Relaxed structures: P-4m2 CdZnTe2(001) [zincblende (100)] on Fm-3m LiBr(100)

4 cells of CdZnTe2(001) on 5 of LiBr(100), with [010] along [01-3]; the film is strained by −2.9% and −2.9% in the plane and +3.4% along its normal. The learned potential PET-MAD placed the film on the substrate, for up to three pairs of terminations. DFT then relaxed up to 6 Å on each side of the interface, with the rest of the substrate held and the rest of the film rigid, and the same atoms of each slab alone.

The interface (35 Br, 16 Cd, 35 Li, 32 Te and 16 Zn atoms), relaxed in r2SCAN+rVV10:
134
Lattice="3.8478 7.6956 0 -7.6956 3.8478 0 0 0 57.6" pbc="T T F"
Br -1.922 1.92 7.256
Br -5.77 5.768 7.256
Br -1.922 5.768 7.256
Br 1.925 5.768 7.256
Br -1.922 9.615 7.256
Li -7.694 3.849 7.491
Li -3.846 3.849 7.491
Li 0.002 3.849 7.491
Li -3.846 7.697 7.491
Li 0.002 7.697 7.491
Li -1.912 1.931 9.97
Li -5.76 5.779 9.97
Li -1.912 5.779 9.97
Li 1.936 5.779 9.97
Li -1.912 9.627 9.97
Br -3.846 3.845 10.053
Br 0.002 3.845 10.053
Br -3.846 7.692 10.053
Br 0.002 7.692 10.053
Br -3.846 11.54 10.053
Li 0 0 12.736
Br -1.924 1.924 12.736
Li -3.848 3.848 12.736
Li 0 3.848 12.736
Br -5.772 5.772 12.736
Br -1.924 5.772 12.736
Br 1.924 5.772 12.736
Li -3.848 7.696 12.736
Li 0 7.696 12.736
Br -1.924 9.62 12.736
Br 0 0 15.457
Li -1.924 1.924 15.457
Br -3.848 3.848 15.457
Br 0 3.848 15.457
Li -5.772 5.772 15.457
Li -1.924 5.772 15.457
Li 1.924 5.772 15.457
Br -3.848 7.696 15.457
Br 0 7.696 15.457
Li -1.924 9.62 15.457
Li 0 0 18.178
Br -1.924 1.924 18.178
Li -3.848 3.848 18.178
Li 0 3.848 18.178
Br -5.772 5.772 18.178
Br -1.924 5.772 18.178
Br 1.924 5.772 18.178
Li -3.848 7.696 18.178
Li 0 7.696 18.178
Br -1.924 9.62 18.178
Li -1.943 1.935 20.938
Br -0.006 3.842 20.872
Br -3.842 3.862 20.871
Li 1.915 5.729 20.91
Li -5.771 5.776 20.925
Li -1.907 5.768 20.944
Br -3.82 7.718 20.891
Br 0 7.695 20.87
Br 3.818 7.675 20.885
Li -1.915 9.664 20.91
Li -0.044 0.074 23.514
Br -5.778 5.775 23.535
Li -3.807 7.631 23.534
Li -0.006 7.708 23.466
Br -1.998 1.893 23.6
Li -0.053 3.722 23.574
Li -3.804 3.979 23.574
Br -1.851 5.809 23.618
Br 1.919 5.657 23.681
Br -1.914 9.739 23.664
Zn 1.18 5.242 26.539
Zn -1.282 10.195 26.568
Te 0.017 3.066 26.803
Te -3.958 4.67 26.811
Te 2.165 7.424 27.113
Te -2.335 8.038 27.113
Cd -5.823 5.794 28.649
Cd -1.972 3.862 28.669
Cd -0.083 7.721 28.844
Cd -3.93 9.656 28.843
Te -2.944 1.998 30.544
Te -6.765 3.92 30.538
Te -1.042 5.744 30.545
Te -4.912 7.681 30.539
Zn -1.03 0.989 32.059
Zn -4.877 2.913 32.059
Zn 0.894 4.837 32.059
Zn -2.954 6.761 32.059
Te -0.068 2.913 33.572
Te -3.916 4.837 33.572
Te 1.856 6.761 33.572
Te -1.992 8.684 33.572
Cd -1.992 3.875 35.359
Cd -5.839 5.799 35.359
Cd -0.068 7.723 35.359
Cd -3.916 9.646 35.359
Te -2.954 1.951 37.146
Te -6.801 3.875 37.146
Te -1.03 5.799 37.146
Te -4.878 7.722 37.146
Zn -1.03 0.989 38.659
Zn -4.877 2.913 38.659
Zn 0.894 4.837 38.659
Zn -2.954 6.761 38.659
Te -0.068 2.913 40.172
Te -3.916 4.837 40.172
Te 1.856 6.761 40.172
Te -1.992 8.684 40.172
Cd -1.992 3.875 41.959
Cd -5.839 5.799 41.959
Cd -0.068 7.723 41.959
Cd -3.916 9.646 41.959
Te -2.954 1.951 43.746
Te -6.801 3.875 43.746
Te -1.03 5.799 43.746
Te -4.878 7.722 43.746
Zn -1.03 0.989 45.259
Zn -4.877 2.913 45.259
Zn 0.894 4.837 45.259
Zn -2.954 6.761 45.259
Te -0.071 2.905 46.761
Te -3.912 4.846 46.759
Te 1.86 6.77 46.759
Te -1.995 8.677 46.761
Cd -1.987 3.883 48.561
Cd -5.837 5.802 48.562
Cd -0.065 7.726 48.562
Cd -3.911 9.655 48.561
Zn -1.04 0.991 50.411
Te -3.218 2.091 50.393
Te -6.55 3.752 50.4
Te -0.779 5.676 50.4
Zn -2.964 6.763 50.411
Te -5.142 7.863 50.393

The strained slab of P-4m2 CdZnTe2(001) [zincblende (100)] alone (16 Cd, 32 Te and 16 Zn atoms), relaxed in r2SCAN+rVV10:
64
Lattice="3.8478 7.6956 0 -7.6956 3.8478 0 0 0 38.4" pbc="T T F"
Zn -4.872 2.915 7.437
Zn 0.901 4.843 7.437
Te -0.195 2.651 7.464
Te -3.776 5.106 7.465
Te 1.996 7.034 7.465
Te -2.121 8.42 7.464
Cd -1.987 3.875 9.294
Cd -5.835 5.799 9.294
Cd -0.064 7.723 9.294
Cd -3.911 9.647 9.294
Te -2.964 1.958 11.086
Te -6.791 3.872 11.086
Te -1.019 5.796 11.086
Te -4.887 7.73 11.086
Zn -1.031 0.99 12.6
Zn -4.878 2.914 12.6
Zn 0.893 4.838 12.6
Zn -2.954 6.761 12.6
Te -0.069 2.914 14.113
Te -3.917 4.838 14.113
Te 1.855 6.761 14.113
Te -1.993 8.685 14.113
Cd -1.993 3.876 15.9
Cd -5.84 5.8 15.9
Cd -0.069 7.723 15.9
Cd -3.917 9.647 15.9
Te -2.954 1.952 17.687
Te -6.802 3.876 17.687
Te -1.031 5.8 17.687
Te -4.878 7.723 17.687
Zn -1.031 0.99 19.2
Zn -4.878 2.914 19.2
Zn 0.893 4.838 19.2
Zn -2.954 6.761 19.2
Te -0.069 2.914 20.713
Te -3.917 4.838 20.713
Te 1.855 6.761 20.713
Te -1.993 8.685 20.713
Cd -1.993 3.876 22.5
Cd -5.84 5.8 22.5
Cd -0.069 7.723 22.5
Cd -3.917 9.647 22.5
Te -2.954 1.952 24.287
Te -6.802 3.876 24.287
Te -1.031 5.8 24.287
Te -4.878 7.723 24.287
Zn -1.031 0.99 25.8
Zn -4.878 2.914 25.8
Zn 0.893 4.838 25.8
Zn -2.954 6.761 25.8
Te -0.072 2.906 27.302
Te -3.913 4.847 27.3
Te 1.859 6.771 27.3
Te -1.996 8.678 27.302
Cd -1.988 3.884 29.102
Cd -5.838 5.803 29.103
Cd -0.066 7.726 29.103
Cd -3.912 9.656 29.102
Te -3.219 2.092 30.934
Te -6.551 3.753 30.941
Te -0.779 5.677 30.941
Te -5.142 7.864 30.934
Zn -1.041 0.992 30.952
Zn -2.965 6.764 30.952
